Relaxed structures from a DFT study of an O vacancy in amorphous InGaZnO4 of low density (5.24 g/cm³)

They can include metastable forms and reference structures, such as a clean host or a free molecule. Learned potentials proposed many of the starting structures, and made any amorphous part.

A periodic cell (Ga24In24O95Zn24), relaxed in HSE06:
167
Lattice="13.1922 0 0 0 13.1922 0 0 0 13.1922" pbc="T T T"
In 4.577 11.573 0.22
O 2.429 12.192 0.289
Ga 8.203 0.682 0.39
O 11.511 2.699 0.386
O 9.912 6.723 0.39
O 5.983 8.262 0.415
O 12.239 11.742 0.44
In 11.6 0.54 0.53
O 0.551 0.817 0.932
Zn 12.893 4.014 0.874
O 7.221 5.415 0.979
Ga 9.904 3.31 1.089
Zn 7.981 10.67 1.134
O 12.922 6.01 1.286
O 8.541 2.166 1.44
O 1.394 9.721 1.517
Zn 4.628 6.185 1.624
In 0.915 11.81 1.621
O 3.437 4.565 1.727
O 8.333 12.571 1.701
O 2.896 7.277 2.027
Zn 1.276 2.07 2.221
In 10.954 6.471 2.16
In 4.554 0.199 2.338
Zn 5.971 8.718 2.305
In 1.655 5.641 2.385
O 10.359 4.451 2.453
O 10.946 0.43 2.559
O 4.327 9.736 2.634
Ga 7.535 5.914 2.677
Ga 2.651 8.957 2.654
O 0.635 3.815 2.768
O 7.527 9.721 2.771
O 2.983 1.6 2.92
Zn 7.422 2.466 2.962
Zn 4.117 3.226 2.989
O 5.881 6.763 3.021
O 5.6 1.923 3.063
Ga 9.246 13.144 3.247
O 9.045 6.829 3.275
O 13.134 11.782 3.409
O 2.792 12.168 3.478
O 7.344 4.306 3.581
O 11.951 7.583 3.642
Ga 12.252 0.131 3.839
Zn 8.503 8.646 4
O 0.404 1.396 4.076
O 8.614 1.407 4.239
O 1.437 6.398 4.339
In 4.158 10.916 4.327
O 5.509 12.65 4.345
Zn 10.091 4.688 4.351
O 2.221 9.443 4.489
O 9.035 11.779 4.474
O 4.148 4.343 4.567
Zn 11.552 9.092 4.612
In 2.265 0.546 4.748
Zn 5.085 5.986 4.692
O 11.961 4.99 4.844
In 0.082 3.371 4.851
Ga 12.879 6.535 4.862
Zn 0.834 10.883 4.912
Zn 5.423 1.348 5.045
O 11.31 0.022 5.349
In 7.145 11.625 5.279
Ga 7.284 4.137 5.389
O 9.83 9.363 5.361
O 4.406 7.628 5.457
In 2.385 7.685 5.694
O 7.532 8.148 5.675
O 5.58 10.296 5.658
O 3.644 1.662 5.765
O 8.989 4.714 5.836
O 12.382 10.275 5.804
Zn 10.552 11.458 5.808
O 6.754 2.504 5.964
Ga 3.419 3.499 6.025
Ga 8.272 1.445 6.081
O 1.632 3.886 6.126
O 1.56 12.252 6.119
O 6.407 5.566 6.156
Ga 5.822 8.54 6.159
Zn 8.228 6.431 6.367
O 0.143 7.461 6.44
O 12.452 2.676 6.678
O 7.566 13.079 6.706
In 11.385 1.042 7.133
Ga 9.182 9.05 7.065
O 9.479 2.136 7.341
O 4.318 3.958 7.523
Zn 12.451 9.182 7.476
O 7.946 10.396 7.503
O 10.399 12.409 7.686
Zn 0.62 3.446 7.8
O 2.536 7.217 7.779
O 9.027 7.363 7.839
Zn 5.985 4.847 7.931
Ga 1.204 12.172 7.902
O 5.677 8.515 8.008
Ga 0.802 6.682 8.064
O 10.648 9.638 8.158
Zn 8.446 12.286 8.225
O 13.059 0.231 8.445
O 0.27 10.655 8.584
Ga 9.199 3.424 8.696
O 7.766 4.597 8.701
O 0.199 5.168 8.805
Ga 6.82 9.718 8.829
O 2.722 12.476 8.855
O 12.997 7.879 9.112
O 1.768 2.778 9.194
In 4.163 7.662 9.174
In 11.579 11.57 9.167
In 3.687 3.788 9.443
O 5.005 5.716 9.441
O 10.294 4.859 9.488
In 8.725 6.343 9.621
O 3.038 9.423 9.645
Zn 2.682 1.052 9.657
O 5.955 11.057 9.67
O 4.388 1.892 9.914
Zn 11.807 6.318 9.889
Zn 9.913 9.209 9.926
In 3.943 11.272 9.993
O 7.96 8.945 10.057
In 1.037 9.201 10.142
O 8.437 12.625 10.104
Ga 12.963 1.026 10.189
O 9.55 2.358 10.201
O 11.43 0.038 10.514
O 12.476 2.748 10.472
O 10.273 7.449 10.745
Ga 9.659 0.603 10.775
In 0.808 4.159 10.815
O 11.146 10.422 10.83
O 2.738 4.852 10.909
O 5.287 7.988 10.991
O 1.301 0.636 11.098
Zn 6.789 12.19 11.187
In 10.861 3.738 11.267
In 5.654 5.667 11.44
O 7.661 6.275 11.439
O 12.377 5.419 11.537
O 4.569 12.541 11.509
O 0.734 10.492 11.747
In 5.109 1.598 11.798
O 1.404 7.917 11.949
O 5.194 3.733 12.011
In 7.093 8.997 11.977
O 6.883 0.71 12.346
Ga 12.15 10.446 12.359
Ga 10.224 8.183 12.521
O 9.788 0.568 12.628
Ga 4.42 8.081 12.643
O 9.427 4.129 12.679
Zn 13.084 6.939 12.716
Ga 1.962 0.656 12.806
O 3.589 9.702 12.764
O 6.617 10.931 12.775
O 1.19 3.751 12.904
In 3.255 4.044 12.856
O 4.234 6.261 12.891
O 8.917 9.38 12.924
Ga 1.767 9.457 12.921
O 3.378 1.822 12.985
Ga 8.503 5.673 12.975
O 11.921 8.679 12.963
